Relaxed structures from a DFT study of an adlayer of atomic O on Pt(111)

They can include metastable forms and reference structures, such as a clean host or a free molecule. Learned potentials proposed many of the starting structures, and made any amorphous part.

A slab (OPt76), relaxed in rev-vdW-DF2 with the first 38 atoms held:
77
Lattice="12.1874 0 0 -6.0937 10.5546 0 0 0 22.5" pbc="T T F"
Pt 0 0 6
Pt 4.811 0.555 6
Pt 9.622 1.111 6
Pt 2.245 1.667 6
Pt 7.056 2.222 6
Pt -0.321 2.777 6
Pt 4.49 3.333 6
Pt 9.301 3.889 6
Pt 1.924 4.444 6
Pt 6.735 5 6
Pt -0.641 5.555 6
Pt 4.169 6.111 6
Pt -3.207 6.666 6
Pt 1.604 7.222 6
Pt 6.414 7.777 6
Pt -0.962 8.333 6
Pt 3.849 8.888 6
Pt -3.528 9.444 6
Pt 1.283 9.999 6
Pt 3.207 0.37 8.283
Pt 8.018 0.926 8.283
Pt 0.641 1.481 8.283
Pt 5.452 2.037 8.283
Pt 10.263 2.592 8.283
Pt 2.886 3.148 8.283
Pt 7.697 3.703 8.283
Pt 0.321 4.259 8.283
Pt 5.132 4.814 8.283
Pt -2.245 5.37 8.283
Pt 2.566 5.925 8.283
Pt 7.377 6.481 8.283
Pt 0 7.036 8.283
Pt 4.811 7.592 8.283
Pt -2.566 8.147 8.283
Pt 2.245 8.703 8.283
Pt -5.132 9.258 8.283
Pt -0.321 9.814 8.283
Pt 4.49 10.369 8.283
Pt 1.604 0.185 10.537
Pt 3.855 1.85 10.537
Pt 1.282 2.956 10.532
Pt -1.281 4.068 10.538
Pt 3.537 4.625 10.535
Pt 8.339 5.178 10.537
Pt 0.963 5.741 10.534
Pt 5.775 6.288 10.537
Pt -1.598 6.851 10.538
Pt 3.208 7.404 10.537
Pt -4.17 7.96 10.535
Pt 5.454 9.074 10.537
Pt -1.919 9.624 10.538
Pt 6.425 0.737 10.559
Pt 11.208 1.29 10.577
Pt 8.659 2.397 10.56
Pt 6.109 3.497 10.576
Pt 0.654 8.534 10.576
Pt 2.885 10.187 10.561
Pt 4.778 0.553 12.815
Pt 2.253 1.676 12.839
Pt -0.278 2.798 12.84
Pt 4.462 3.354 12.843
Pt 9.323 3.93 12.815
Pt 1.933 4.445 12.826
Pt 6.732 5.042 12.843
Pt -0.631 5.556 12.836
Pt 4.176 6.111 12.841
Pt -3.207 6.682 12.831
Pt 1.614 7.184 12.838
Pt 6.427 7.78 12.836
Pt -0.981 8.31 12.841
Pt 3.88 8.858 12.818
Pt -3.529 9.441 12.832
Pt -6.049 10.547 12.844
Pt 9.753 1.13 12.9
Pt 6.988 2.326 12.898
Pt 1.242 9.887 12.9
O 8.024 0.929 13.958

A slab (O3Pt76), relaxed in rev-vdW-DF2 with the first 38 atoms held:
79
Lattice="12.1874 0 0 -6.0937 10.5546 0 0 0 22.5" pbc="T T F"
Pt 0 0 6
Pt 4.811 0.555 6
Pt 9.622 1.111 6
Pt 2.245 1.667 6
Pt 7.056 2.222 6
Pt -0.321 2.777 6
Pt 4.49 3.333 6
Pt 9.301 3.889 6
Pt 1.924 4.444 6
Pt 6.735 5 6
Pt -0.641 5.555 6
Pt 4.169 6.111 6
Pt -3.207 6.666 6
Pt 1.604 7.222 6
Pt 6.414 7.777 6
Pt -0.962 8.333 6
Pt 3.849 8.888 6
Pt -3.528 9.444 6
Pt 1.283 9.999 6
Pt 3.207 0.37 8.283
Pt 8.018 0.926 8.283
Pt 0.641 1.481 8.283
Pt 5.452 2.037 8.283
Pt 10.263 2.592 8.283
Pt 2.886 3.148 8.283
Pt 7.697 3.703 8.283
Pt 0.321 4.259 8.283
Pt 5.132 4.814 8.283
Pt -2.245 5.37 8.283
Pt 2.566 5.925 8.283
Pt 7.377 6.481 8.283
Pt 0 7.036 8.283
Pt 4.811 7.592 8.283
Pt -2.566 8.147 8.283
Pt 2.245 8.703 8.283
Pt -5.132 9.258 8.283
Pt -0.321 9.814 8.283
Pt 4.49 10.369 8.283
Pt 1.605 0.18 10.541
Pt 6.41 0.741 10.546
Pt 11.226 1.289 10.535
Pt 1.294 2.954 10.54
Pt 6.095 3.512 10.52
Pt 3.533 4.623 10.524
Pt 8.371 5.186 10.544
Pt 5.78 6.3 10.521
Pt 3.216 7.408 10.521
Pt 0.638 8.515 10.541
Pt -1.918 9.621 10.542
Pt 3.84 1.821 10.61
Pt 8.675 2.43 10.562
Pt -1.263 4.059 10.593
Pt 0.943 5.731 10.559
Pt -1.587 6.857 10.597
Pt -4.151 7.933 10.563
Pt 5.469 9.097 10.567
Pt 2.857 10.181 10.566
Pt 9.623 1.086 12.816
Pt 7.047 2.239 12.81
Pt -0.348 2.829 12.847
Pt 4.517 3.379 12.837
Pt 1.998 4.475 12.818
Pt 6.719 5.009 12.801
Pt 4.2 6.112 12.84
Pt 1.677 7.205 12.81
Pt 6.383 7.756 12.839
Pt 3.861 8.855 12.841
Pt -3.547 9.456 12.797
Pt 4.78 0.638 12.914
Pt 2.336 1.697 12.907
Pt 9.239 3.788 12.909
Pt -0.497 5.563 12.924
Pt -3.294 6.751 12.911
Pt -0.972 8.262 12.857
Pt 1.389 9.995 12.89
Pt 6.053 10.458 12.894
O 0.635 1.468 14.008
O -2.246 5.366 13.97
O -0.302 9.811 14.007

A slab (O3Pt76), relaxed in rev-vdW-DF2 with the first 38 atoms held:
79
Lattice="12.1874 0 0 -6.0937 10.5546 0 0 0 22.5" pbc="T T F"
Pt 0 0 6
Pt 4.811 0.555 6
Pt 9.622 1.111 6
Pt 2.245 1.667 6
Pt 7.056 2.222 6
Pt -0.321 2.777 6
Pt 4.49 3.333 6
Pt 9.301 3.889 6
Pt 1.924 4.444 6
Pt 6.735 5 6
Pt -0.641 5.555 6
Pt 4.169 6.111 6
Pt -3.207 6.666 6
Pt 1.604 7.222 6
Pt 6.414 7.777 6
Pt -0.962 8.333 6
Pt 3.849 8.888 6
Pt -3.528 9.444 6
Pt 1.283 9.999 6
Pt 3.207 0.37 8.283
Pt 8.018 0.926 8.283
Pt 0.641 1.481 8.283
Pt 5.452 2.037 8.283
Pt 10.263 2.592 8.283
Pt 2.886 3.148 8.283
Pt 7.697 3.703 8.283
Pt 0.321 4.259 8.283
Pt 5.132 4.814 8.283
Pt -2.245 5.37 8.283
Pt 2.566 5.925 8.283
Pt 7.377 6.481 8.283
Pt 0 7.036 8.283
Pt 4.811 7.592 8.283
Pt -2.566 8.147 8.283
Pt 2.245 8.703 8.283
Pt -5.132 9.258 8.283
Pt -0.321 9.814 8.283
Pt 4.49 10.369 8.283
Pt 1.592 0.184 10.541
Pt 11.232 1.292 10.546
Pt 8.659 2.407 10.544
Pt 1.27 2.967 10.54
Pt 6.096 3.497 10.538
Pt 3.53 4.624 10.521
Pt 8.345 5.169 10.541
Pt -1.601 6.838 10.523
Pt 3.223 7.412 10.541
Pt -4.175 7.96 10.522
Pt 0.65 8.524 10.541
Pt -1.917 9.631 10.524
Pt 2.886 10.175 10.545
Pt 6.442 0.74 10.609
Pt 3.825 1.84 10.567
Pt -1.289 4.048 10.609
Pt 0.973 5.764 10.565
Pt 5.793 6.271 10.566
Pt 5.439 9.087 10.609
Pt 4.79 0.533 12.847
Pt 9.628 1.108 12.78
Pt 4.485 3.343 12.817
Pt 1.946 4.445 12.812
Pt -0.643 5.588 12.845
Pt 4.165 6.09 12.816
Pt -3.199 6.693 12.807
Pt 6.448 7.763 12.844
Pt -0.986 8.322 12.808
Pt -3.505 9.424 12.809
Pt 2.346 1.672 12.882
Pt 7.012 2.15 12.905
Pt -0.357 2.858 12.91
Pt 9.38 3.925 12.906
Pt 6.683 5.077 12.884
Pt 1.568 7.133 12.886
Pt 3.941 8.88 12.908
Pt 1.217 10.044 12.905
Pt 6.095 10.465 12.912
O 0.663 1.49 14.01
O 7.684 3.712 14.014
O 2.245 8.681 14.014

A slab (O3Pt76), relaxed in rev-vdW-DF2 with the first 38 atoms held:
79
Lattice="12.1874 0 0 -6.0937 10.5546 0 0 0 22.5" pbc="T T F"
Pt 0 0 6
Pt 4.811 0.555 6
Pt 9.622 1.111 6
Pt 2.245 1.667 6
Pt 7.056 2.222 6
Pt -0.321 2.777 6
Pt 4.49 3.333 6
Pt 9.301 3.889 6
Pt 1.924 4.444 6
Pt 6.735 5 6
Pt -0.641 5.555 6
Pt 4.169 6.111 6
Pt -3.207 6.666 6
Pt 1.604 7.222 6
Pt 6.414 7.777 6
Pt -0.962 8.333 6
Pt 3.849 8.888 6
Pt -3.528 9.444 6
Pt 1.283 9.999 6
Pt 3.207 0.37 8.283
Pt 8.018 0.926 8.283
Pt 0.641 1.481 8.283
Pt 5.452 2.037 8.283
Pt 10.263 2.592 8.283
Pt 2.886 3.148 8.283
Pt 7.697 3.703 8.283
Pt 0.321 4.259 8.283
Pt 5.132 4.814 8.283
Pt -2.245 5.37 8.283
Pt 2.566 5.925 8.283
Pt 7.377 6.481 8.283
Pt 0 7.036 8.283
Pt 4.811 7.592 8.283
Pt -2.566 8.147 8.283
Pt 2.245 8.703 8.283
Pt -5.132 9.258 8.283
Pt -0.321 9.814 8.283
Pt 4.49 10.369 8.283
Pt 1.607 0.188 10.542
Pt 11.232 1.292 10.542
Pt 8.66 2.402 10.522
Pt 1.282 2.957 10.54
Pt 6.084 3.502 10.542
Pt 3.534 4.622 10.54
Pt 5.771 6.295 10.539
Pt -1.607 6.83 10.519
Pt -4.171 7.957 10.521
Pt 0.66 8.506 10.541
Pt -1.92 9.628 10.521
Pt 2.887 10.164 10.545
Pt 6.428 0.711 10.569
Pt 3.843 1.864 10.607
Pt -1.266 4.053 10.568
Pt 8.312 5.17 10.565
Pt 0.975 5.759 10.566
Pt 3.23 7.39 10.594
Pt 5.443 9.095 10.605
Pt 4.814 0.511 12.845
Pt 9.612 1.127 12.791
Pt 7.08 2.224 12.819
Pt 9.306 3.896 12.84
Pt 1.909 4.418 12.793
Pt -0.675 5.566 12.847
Pt -3.186 6.664 12.836
Pt 6.478 7.763 12.819
Pt -0.981 8.308 12.799
Pt -3.493 9.403 12.814
Pt 2.337 1.653 12.901
Pt -0.395 2.858 12.895
Pt 4.479 3.237 12.912
Pt 6.847 5.002 12.889
Pt 4.137 6.161 12.851
Pt 1.537 7.122 12.908
Pt 3.943 8.917 12.916
Pt 1.21 10.071 12.894
Pt 6.096 10.478 12.898
O 0.639 1.499 14.008
O 5.149 4.811 14.003
O 2.229 8.704 13.994

A slab (O3Pt76), relaxed in rev-vdW-DF2 with the first 38 atoms held:
79
Lattice="12.1874 0 0 -6.0937 10.5546 0 0 0 22.5" pbc="T T F"
Pt 0 0 6
Pt 4.811 0.555 6
Pt 9.622 1.111 6
Pt 2.245 1.667 6
Pt 7.056 2.222 6
Pt -0.321 2.777 6
Pt 4.49 3.333 6
Pt 9.301 3.889 6
Pt 1.924 4.444 6
Pt 6.735 5 6
Pt -0.641 5.555 6
Pt 4.169 6.111 6
Pt -3.207 6.666 6
Pt 1.604 7.222 6
Pt 6.414 7.777 6
Pt -0.962 8.333 6
Pt 3.849 8.888 6
Pt -3.528 9.444 6
Pt 1.283 9.999 6
Pt 3.207 0.37 8.283
Pt 8.018 0.926 8.283
Pt 0.641 1.481 8.283
Pt 5.452 2.037 8.283
Pt 10.263 2.592 8.283
Pt 2.886 3.148 8.283
Pt 7.697 3.703 8.283
Pt 0.321 4.259 8.283
Pt 5.132 4.814 8.283
Pt -2.245 5.37 8.283
Pt 2.566 5.925 8.283
Pt 7.377 6.481 8.283
Pt 0 7.036 8.283
Pt 4.811 7.592 8.283
Pt -2.566 8.147 8.283
Pt 2.245 8.703 8.283
Pt -5.132 9.258 8.283
Pt -0.321 9.814 8.283
Pt 4.49 10.369 8.283
Pt 1.604 0.183 10.521
Pt 6.427 0.733 10.538
Pt 3.85 1.846 10.521
Pt 8.665 2.394 10.546
Pt 1.287 2.961 10.521
Pt 8.34 5.18 10.521
Pt 0.96 5.747 10.541
Pt 5.767 6.293 10.544
Pt -1.594 6.857 10.547
Pt 5.444 9.063 10.539
Pt 11.198 1.298 10.56
Pt 6.111 3.489 10.568
Pt -1.27 4.098 10.567
Pt 3.552 4.647 10.563
Pt 3.188 7.396 10.585
Pt -4.198 7.956 10.569
Pt 0.652 8.536 10.587
Pt -1.915 9.595 10.56
Pt 2.903 10.163 10.586
Pt 0.049 0.029 12.811
Pt 4.765 0.577 12.81
Pt 2.251 1.667 12.844
Pt -0.274 2.767 12.832
Pt 4.468 3.299 12.839
Pt 9.29 3.893 12.813
Pt 1.933 4.39 12.813
Pt 6.748 5.009 12.814
Pt -3.202 6.651 12.813
Pt -3.539 9.479 12.835
Pt 9.743 1.155 12.905
Pt 6.982 2.316 12.901
Pt -0.682 5.439 12.902
Pt 4.157 5.989 12.903
Pt 1.678 7.192 12.861
Pt 6.534 7.794 12.899
Pt -1.052 8.415 12.91
Pt 3.84 8.958 12.865
Pt 1.232 9.953 12.861
O 8.019 0.954 13.988
O -0.019 7.017 13.984
O 4.838 7.577 13.994

A slab (O6Pt76), relaxed in rev-vdW-DF2 with the first 38 atoms held:
82
Lattice="12.1874 0 0 -6.0937 10.5546 0 0 0 22.5" pbc="T T F"
Pt 0 0 6
Pt 4.811 0.555 6
Pt 9.622 1.111 6
Pt 2.245 1.667 6
Pt 7.056 2.222 6
Pt -0.321 2.777 6
Pt 4.49 3.333 6
Pt 9.301 3.889 6
Pt 1.924 4.444 6
Pt 6.735 5 6
Pt -0.641 5.555 6
Pt 4.169 6.111 6
Pt -3.207 6.666 6
Pt 1.604 7.222 6
Pt 6.414 7.777 6
Pt -0.962 8.333 6
Pt 3.849 8.888 6
Pt -3.528 9.444 6
Pt 1.283 9.999 6
Pt 3.207 0.37 8.283
Pt 8.018 0.926 8.283
Pt 0.641 1.481 8.283
Pt 5.452 2.037 8.283
Pt 10.263 2.592 8.283
Pt 2.886 3.148 8.283
Pt 7.697 3.703 8.283
Pt 0.321 4.259 8.283
Pt 5.132 4.814 8.283
Pt -2.245 5.37 8.283
Pt 2.566 5.925 8.283
Pt 7.377 6.481 8.283
Pt 0 7.036 8.283
Pt 4.811 7.592 8.283
Pt -2.566 8.147 8.283
Pt 2.245 8.703 8.283
Pt -5.132 9.258 8.283
Pt -0.321 9.814 8.283
Pt 4.49 10.369 8.283
Pt 6.423 0.737 10.512
Pt 1.289 2.961 10.512
Pt -1.568 6.835 10.546
Pt 5.477 9.067 10.512
Pt 2.892 10.183 10.519
Pt 1.629 0.203 10.569
Pt 11.221 1.256 10.592
Pt 3.866 1.868 10.557
Pt 8.69 2.424 10.566
Pt 6.093 3.494 10.606
Pt -1.265 4.09 10.557
Pt 3.558 4.622 10.551
Pt 8.327 5.181 10.551
Pt 0.964 5.721 10.613
Pt 5.782 6.315 10.569
Pt 3.199 7.371 10.582
Pt -4.14 7.947 10.562
Pt 0.658 8.532 10.571
Pt -1.932 9.594 10.588
Pt 4.828 0.543 12.792
Pt 2.2 1.596 12.826
Pt -0.311 2.756 12.792
Pt 9.278 3.799 12.83
Pt 1.925 4.495 12.836
Pt 6.852 5.03 12.836
Pt -3.205 6.753 12.836
Pt 6.394 7.725 12.844
Pt 3.893 8.921 12.783
Pt 1.28 9.942 12.834
Pt 12.141 0.047 12.904
Pt 9.719 1.092 12.911
Pt 7.036 2.239 12.854
Pt 4.123 6.192 12.899
Pt 1.722 7.281 12.891
Pt -1.009 8.403 12.888
Pt -3.447 9.473 12.906
Pt 4.568 3.21 12.983
Pt -0.553 5.431 12.995
O 8.029 0.899 14.029
O 2.809 3.113 14.034
O 5.194 4.889 14.007
O -2.317 5.344 14.017
O 0.047 7.113 14.024
O -5.135 9.249 14.031

A slab (O6Pt76), relaxed in rev-vdW-DF2 with the first 38 atoms held:
82
Lattice="12.1874 0 0 -6.0937 10.5546 0 0 0 22.5" pbc="T T F"
Pt 0 0 6
Pt 4.811 0.555 6
Pt 9.622 1.111 6
Pt 2.245 1.667 6
Pt 7.056 2.222 6
Pt -0.321 2.777 6
Pt 4.49 3.333 6
Pt 9.301 3.889 6
Pt 1.924 4.444 6
Pt 6.735 5 6
Pt -0.641 5.555 6
Pt 4.169 6.111 6
Pt -3.207 6.666 6
Pt 1.604 7.222 6
Pt 6.414 7.777 6
Pt -0.962 8.333 6
Pt 3.849 8.888 6
Pt -3.528 9.444 6
Pt 1.283 9.999 6
Pt 3.207 0.37 8.283
Pt 8.018 0.926 8.283
Pt 0.641 1.481 8.283
Pt 5.452 2.037 8.283
Pt 10.263 2.592 8.283
Pt 2.886 3.148 8.283
Pt 7.697 3.703 8.283
Pt 0.321 4.259 8.283
Pt 5.132 4.814 8.283
Pt -2.245 5.37 8.283
Pt 2.566 5.925 8.283
Pt 7.377 6.481 8.283
Pt 0 7.036 8.283
Pt 4.811 7.592 8.283
Pt -2.566 8.147 8.283
Pt 2.245 8.703 8.283
Pt -5.132 9.258 8.283
Pt -0.321 9.814 8.283
Pt 4.49 10.369 8.283
Pt 1.607 0.178 10.516
Pt 6.417 0.736 10.546
Pt 11.219 1.293 10.512
Pt 6.087 3.503 10.519
Pt 8.364 5.176 10.525
Pt 3.223 7.391 10.543
Pt -1.901 9.636 10.546
Pt 3.842 1.823 10.611
Pt 8.64 2.424 10.593
Pt 1.314 2.981 10.558
Pt -1.272 4.04 10.566
Pt 3.557 4.637 10.603
Pt 0.944 5.73 10.558
Pt 5.753 6.3 10.56
Pt -1.597 6.87 10.564
Pt -4.179 7.917 10.587
Pt 0.666 8.498 10.559
Pt 5.462 9.094 10.573
Pt 2.874 10.156 10.593
Pt 9.641 1.114 12.819
Pt -0.376 2.796 12.844
Pt 1.872 4.356 12.849
Pt 6.792 4.992 12.761
Pt -0.577 5.537 12.845
Pt 1.585 7.293 12.83
Pt -0.984 8.232 12.836
Pt -3.515 9.429 12.787
Pt 6.073 10.495 12.833
Pt 4.713 0.516 12.944
Pt 2.294 1.647 12.86
Pt 7.147 2.231 12.885
Pt 4.468 3.416 12.852
Pt 9.274 3.798 12.921
Pt -3.257 6.71 12.908
Pt 6.527 7.804 12.886
Pt 3.8 8.966 12.901
Pt 1.359 10.032 12.882
Pt 4.285 6.053 12.969
O 0.626 1.457 14.024
O 5.485 2.11 14.021
O -2.239 5.358 14.029
O 2.497 5.909 13.999
O 4.867 7.687 14.047
O -0.285 9.728 14.033

A slab (O6Pt76), relaxed in rev-vdW-DF2 with the first 38 atoms held:
82
Lattice="12.1874 0 0 -6.0937 10.5546 0 0 0 22.5" pbc="T T F"
Pt 0 0 6
Pt 4.811 0.555 6
Pt 9.622 1.111 6
Pt 2.245 1.667 6
Pt 7.056 2.222 6
Pt -0.321 2.777 6
Pt 4.49 3.333 6
Pt 9.301 3.889 6
Pt 1.924 4.444 6
Pt 6.735 5 6
Pt -0.641 5.555 6
Pt 4.169 6.111 6
Pt -3.207 6.666 6
Pt 1.604 7.222 6
Pt 6.414 7.777 6
Pt -0.962 8.333 6
Pt 3.849 8.888 6
Pt -3.528 9.444 6
Pt 1.283 9.999 6
Pt 3.207 0.37 8.283
Pt 8.018 0.926 8.283
Pt 0.641 1.481 8.283
Pt 5.452 2.037 8.283
Pt 10.263 2.592 8.283
Pt 2.886 3.148 8.283
Pt 7.697 3.703 8.283
Pt 0.321 4.259 8.283
Pt 5.132 4.814 8.283
Pt -2.245 5.37 8.283
Pt 2.566 5.925 8.283
Pt 7.377 6.481 8.283
Pt 0 7.036 8.283
Pt 4.811 7.592 8.283
Pt -2.566 8.147 8.283
Pt 2.245 8.703 8.283
Pt -5.132 9.258 8.283
Pt -0.321 9.814 8.283
Pt 4.49 10.369 8.283
Pt 1.626 0.175 10.546
Pt 1.297 2.928 10.546
Pt 3.546 4.627 10.518
Pt -1.591 6.843 10.545
Pt 5.467 9.064 10.511
Pt 2.888 10.189 10.519
Pt 6.401 0.734 10.554
Pt 11.223 1.262 10.597
Pt 3.862 1.869 10.568
Pt 8.699 2.423 10.561
Pt 6.122 3.494 10.556
Pt -1.262 4.093 10.556
Pt 8.318 5.188 10.557
Pt 0.936 5.74 10.564
Pt 5.783 6.317 10.569
Pt 3.196 7.364 10.588
Pt -4.136 7.966 10.6
Pt 0.661 8.537 10.57
Pt -1.929 9.611 10.599
Pt 7.05 2.272 12.847
Pt -0.312 2.781 12.814
Pt 4.462 3.277 12.84
Pt 9.284 3.8 12.831
Pt 1.951 4.449 12.78
Pt 6.796 4.999 12.845
Pt -3.233 6.706 12.845
Pt 6.345 7.701 12.844
Pt 3.877 8.909 12.78
Pt 1.301 9.932 12.838
Pt -0.029 0.06 12.872
Pt 4.92 0.594 12.852
Pt 9.73 1.1 12.918
Pt 2.177 1.762 12.886
Pt 4.11 6.159 12.916
Pt 1.724 7.235 12.894
Pt -0.985 8.386 12.851
Pt -0.545 5.448 12.975
Pt -3.474 9.379 12.951
O 3.249 0.468 14.014
O 8.039 0.907 14.019
O 5.133 4.796 14.023
O -2.31 5.332 14.025
O 0.053 7.104 14.031
O -5.223 9.231 14.033

A slab (O6Pt76), relaxed in rev-vdW-DF2 with the first 38 atoms held:
82
Lattice="12.1874 0 0 -6.0937 10.5546 0 0 0 22.5" pbc="T T F"
Pt 0 0 6
Pt 4.811 0.555 6
Pt 9.622 1.111 6
Pt 2.245 1.667 6
Pt 7.056 2.222 6
Pt -0.321 2.777 6
Pt 4.49 3.333 6
Pt 9.301 3.889 6
Pt 1.924 4.444 6
Pt 6.735 5 6
Pt -0.641 5.555 6
Pt 4.169 6.111 6
Pt -3.207 6.666 6
Pt 1.604 7.222 6
Pt 6.414 7.777 6
Pt -0.962 8.333 6
Pt 3.849 8.888 6
Pt -3.528 9.444 6
Pt 1.283 9.999 6
Pt 3.207 0.37 8.283
Pt 8.018 0.926 8.283
Pt 0.641 1.481 8.283
Pt 5.452 2.037 8.283
Pt 10.263 2.592 8.283
Pt 2.886 3.148 8.283
Pt 7.697 3.703 8.283
Pt 0.321 4.259 8.283
Pt 5.132 4.814 8.283
Pt -2.245 5.37 8.283
Pt 2.566 5.925 8.283
Pt 7.377 6.481 8.283
Pt 0 7.036 8.283
Pt 4.811 7.592 8.283
Pt -2.566 8.147 8.283
Pt 2.245 8.703 8.283
Pt -5.132 9.258 8.283
Pt -0.321 9.814 8.283
Pt 4.49 10.369 8.283
Pt 6.429 0.732 10.522
Pt 3.818 1.848 10.549
Pt 6.108 3.48 10.546
Pt -1.61 6.849 10.549
Pt 3.205 7.399 10.546
Pt -1.923 9.609 10.515
Pt 1.62 0.17 10.565
Pt 11.211 1.284 10.554
Pt 8.672 2.422 10.564
Pt 1.303 2.976 10.562
Pt -1.26 4.049 10.556
Pt 3.54 4.654 10.559
Pt 8.358 5.195 10.556
Pt 0.939 5.749 10.565
Pt 5.745 6.29 10.56
Pt -4.177 7.925 10.599
Pt 0.641 8.52 10.634
Pt 5.471 9.088 10.56
Pt 2.893 10.155 10.563
Pt 4.832 0.561 12.778
Pt -0.35 2.817 12.837
Pt 4.503 3.307 12.813
Pt 9.271 3.783 12.844
Pt 1.899 4.35 12.839
Pt 6.729 4.957 12.788
Pt -0.568 5.57 12.832
Pt 6.502 7.794 12.842
Pt 3.793 8.94 12.842
Pt -3.539 9.552 12.842
Pt 6.079 10.497 12.846
Pt 9.684 1.104 12.857
Pt 2.375 1.686 12.927
Pt 6.985 2.285 12.892
Pt 1.584 7.288 12.898
Pt -0.899 8.346 12.894
Pt 1.228 9.962 12.907
Pt 4.25 5.996 12.96
Pt -3.315 6.614 12.96
O 8.002 0.945 14.029
O 0.659 1.479 14.004
O -2.191 5.27 14.028
O 2.502 5.886 14.03
O 4.85 7.659 14.014
O -2.558 8.223 14.025

A slab (O9Pt76), relaxed in rev-vdW-DF2 with the first 38 atoms held:
85
Lattice="12.1874 0 0 -6.0937 10.5546 0 0 0 22.5" pbc="T T F"
Pt 0 0 6
Pt 4.811 0.555 6
Pt 9.622 1.111 6
Pt 2.245 1.667 6
Pt 7.056 2.222 6
Pt -0.321 2.777 6
Pt 4.49 3.333 6
Pt 9.301 3.889 6
Pt 1.924 4.444 6
Pt 6.735 5 6
Pt -0.641 5.555 6
Pt 4.169 6.111 6
Pt -3.207 6.666 6
Pt 1.604 7.222 6
Pt 6.414 7.777 6
Pt -0.962 8.333 6
Pt 3.849 8.888 6
Pt -3.528 9.444 6
Pt 1.283 9.999 6
Pt 3.207 0.37 8.283
Pt 8.018 0.926 8.283
Pt 0.641 1.481 8.283
Pt 5.452 2.037 8.283
Pt 10.263 2.592 8.283
Pt 2.886 3.148 8.283
Pt 7.697 3.703 8.283
Pt 0.321 4.259 8.283
Pt 5.132 4.814 8.283
Pt -2.245 5.37 8.283
Pt 2.566 5.925 8.283
Pt 7.377 6.481 8.283
Pt 0 7.036 8.283
Pt 4.811 7.592 8.283
Pt -2.566 8.147 8.283
Pt 2.245 8.703 8.283
Pt -5.132 9.258 8.283
Pt -0.321 9.814 8.283
Pt 4.49 10.369 8.283
Pt 3.537 4.604 10.513
Pt 5.793 6.307 10.538
Pt -1.588 6.819 10.514
Pt 5.438 9.052 10.531
Pt 1.631 0.18 10.563
Pt 6.402 0.698 10.573
Pt 11.22 1.255 10.577
Pt 3.85 1.857 10.567
Pt 8.679 2.398 10.56
Pt 1.271 2.925 10.572
Pt 6.08 3.482 10.572
Pt -1.274 4.072 10.561
Pt 8.327 5.144 10.57
Pt 0.964 5.727 10.62
Pt 3.198 7.367 10.574
Pt -4.138 7.956 10.58
Pt 0.663 8.51 10.564
Pt -1.933 9.594 10.58
Pt 2.88 10.188 10.567
Pt 12.165 0.017 12.819
Pt 4.888 0.567 12.821
Pt 7.012 2.29 12.823
Pt -0.237 2.778 12.822
Pt 1.92 4.494 12.819
Pt 6.809 5.026 12.824
Pt 4.142 6.127 12.821
Pt -3.241 6.709 12.816
Pt 6.373 7.677 12.835
Pt -1.018 8.344 12.81
Pt 3.968 8.869 12.822
Pt 9.68 0.96 12.899
Pt 2.138 1.61 12.911
Pt 4.547 3.243 12.923
Pt 9.183 3.818 12.884
Pt -0.615 5.432 12.916
Pt 1.688 7.128 12.931
Pt 1.166 9.93 12.902
Pt -3.476 9.32 12.952
O 3.29 0.35 14.038
O 7.947 0.955 14.003
O 10.341 2.55 14.011
O 2.834 3.186 14.035
O 5.182 4.876 14.025
O -2.321 5.38 14.026
O -0.044 7.061 14.019
O 2.355 8.686 14.031
O -5.223 9.213 14.031

A slab (O9Pt76), relaxed in rev-vdW-DF2 with the first 38 atoms held:
85
Lattice="12.1874 0 0 -6.0937 10.5546 0 0 0 22.5" pbc="T T F"
Pt 0 0 6
Pt 4.811 0.555 6
Pt 9.622 1.111 6
Pt 2.245 1.667 6
Pt 7.056 2.222 6
Pt -0.321 2.777 6
Pt 4.49 3.333 6
Pt 9.301 3.889 6
Pt 1.924 4.444 6
Pt 6.735 5 6
Pt -0.641 5.555 6
Pt 4.169 6.111 6
Pt -3.207 6.666 6
Pt 1.604 7.222 6
Pt 6.414 7.777 6
Pt -0.962 8.333 6
Pt 3.849 8.888 6
Pt -3.528 9.444 6
Pt 1.283 9.999 6
Pt 3.207 0.37 8.283
Pt 8.018 0.926 8.283
Pt 0.641 1.481 8.283
Pt 5.452 2.037 8.283
Pt 10.263 2.592 8.283
Pt 2.886 3.148 8.283
Pt 7.697 3.703 8.283
Pt 0.321 4.259 8.283
Pt 5.132 4.814 8.283
Pt -2.245 5.37 8.283
Pt 2.566 5.925 8.283
Pt 7.377 6.481 8.283
Pt 0 7.036 8.283
Pt 4.811 7.592 8.283
Pt -2.566 8.147 8.283
Pt 2.245 8.703 8.283
Pt -5.132 9.258 8.283
Pt -0.321 9.814 8.283
Pt 4.49 10.369 8.283
Pt 1.573 0.163 10.514
Pt 6.095 3.497 10.505
Pt 8.357 5.169 10.516
Pt 3.209 7.379 10.511
Pt -4.161 7.928 10.538
Pt 2.864 10.174 10.53
Pt 6.417 0.736 10.624
Pt 11.25 1.28 10.577
Pt 3.825 1.815 10.579
Pt 8.648 2.416 10.581
Pt 1.278 2.986 10.552
Pt -1.293 4.051 10.604
Pt 3.535 4.602 10.578
Pt 0.969 5.746 10.605
Pt 5.783 6.287 10.61
Pt -1.575 6.86 10.561
Pt 0.656 8.517 10.552
Pt 5.437 9.074 10.584
Pt -1.946 9.64 10.576
Pt 9.631 1.054 12.766
Pt 2.259 1.623 12.785
Pt 4.502 3.414 12.791
Pt 6.717 5.025 12.847
Pt -3.292 6.712 12.803
Pt -1.008 8.275 12.811
Pt 3.933 8.842 12.81
Pt -3.503 9.423 12.82
Pt 4.641 0.53 12.947
Pt 7.101 2.15 12.907
Pt -0.435 2.725 12.889
Pt 9.35 3.818 12.902
Pt 2.034 4.298 12.9
Pt -0.589 5.681 12.855
Pt 4.274 6.141 12.87
Pt 1.55 7.242 12.865
Pt 6.405 7.671 12.887
Pt 1.335 10.087 12.888
Pt 5.988 10.475 12.973
O 0.681 1.45 14.042
O 5.385 2.085 14.025
O 0.319 4.252 13.986
O -2.273 5.447 14.005
O 2.65 5.909 14.011
O 2.343 8.729 14.043
O -0.364 9.744 14.026
O 7.673 3.735 14.058
O -5.086 9.147 14.063
